Relaxed crystal structures

C2ONSF (Pnma), relaxed in r2SCAN+D4:
{"group": "Pnma", "cell": {"a": 11.259, "b": 5.57, "c": 5.917}, "sites": [["C", "4c", 0.0813, 0.25, 0.0641], ["C", "4c", 0.2511, 0.25, 0.3508], ["O", "4c", 0.3189, 0.25, 0.1984], ["N", "4c", 0.0692, 0.25, 0.8699], ["S", "4c", 0.093, 0.25, 0.3473], ["F", "4c", 0.285, 0.25, 0.5674]]}

(SF3)(BF4) (R3m), relaxed in PBE+D3:
{"group": "R3m", "cell": {"a": 5.971, "c": 13.385}, "sites": [["B", "3a", 0, 0, 0], ["S", "3a", 0, 0, 0.3872], ["F", "3a", 0, 0, 0.1032], ["F", "9b", 0.1292, 0.8708, 0.447], ["F", "9b", 0.1289, 0.8711, 0.9619]]}

(SOF3)(BF4) (R3m), relaxed in r2SCAN+D4:
{"group": "R3m", "cell": {"a": 7.007, "c": 8.911}, "sites": [["B", "3a", 0, 0, 0], ["S", "3a", 0, 0, 0.4809], ["O", "3a", 0, 0, 0.3263], ["F", "3a", 0, 0, 0.8424], ["F", "9b", 0.1092, 0.8908, 0.0521], ["F", "9b", 0.1089, 0.8911, 0.5564]]}

(SBrF2)(BF4) (Cm), relaxed in r2SCAN+D4:
{"group": "Cm", "cell": {"a": 10.792, "b": 6.164, "c": 5.245, "beta": 123.48}, "sites": [["S", "2a", 0, 0, 0], ["Br", "2a", 0.7647, 0, 0.6885], ["F", "4b", 0.0396, 0.1882, 0.861], ["B", "2a", 0.3747, 0, 0.175], ["F", "2a", 0.2811, 0, 0.8619], ["F", "2a", 0.296, 0, 0.315], ["F", "4b", 0.4688, 0.1852, 0.2748]]}

(SBrF2)(BF4) (Cm), relaxed in r2SCAN+D3:
{"group": "Cm", "cell": {"a": 10.794, "b": 6.163, "c": 5.242, "beta": 123.5}, "sites": [["S", "2a", 0, 0, 0], ["Br", "2a", 0.7646, 0, 0.6881], ["F", "4b", 0.0396, 0.1882, 0.861], ["B", "2a", 0.3745, 0, 0.1749], ["F", "2a", 0.2808, 0, 0.8616], ["F", "2a", 0.2961, 0, 0.3152], ["F", "4b", 0.4687, 0.1853, 0.2747]]}
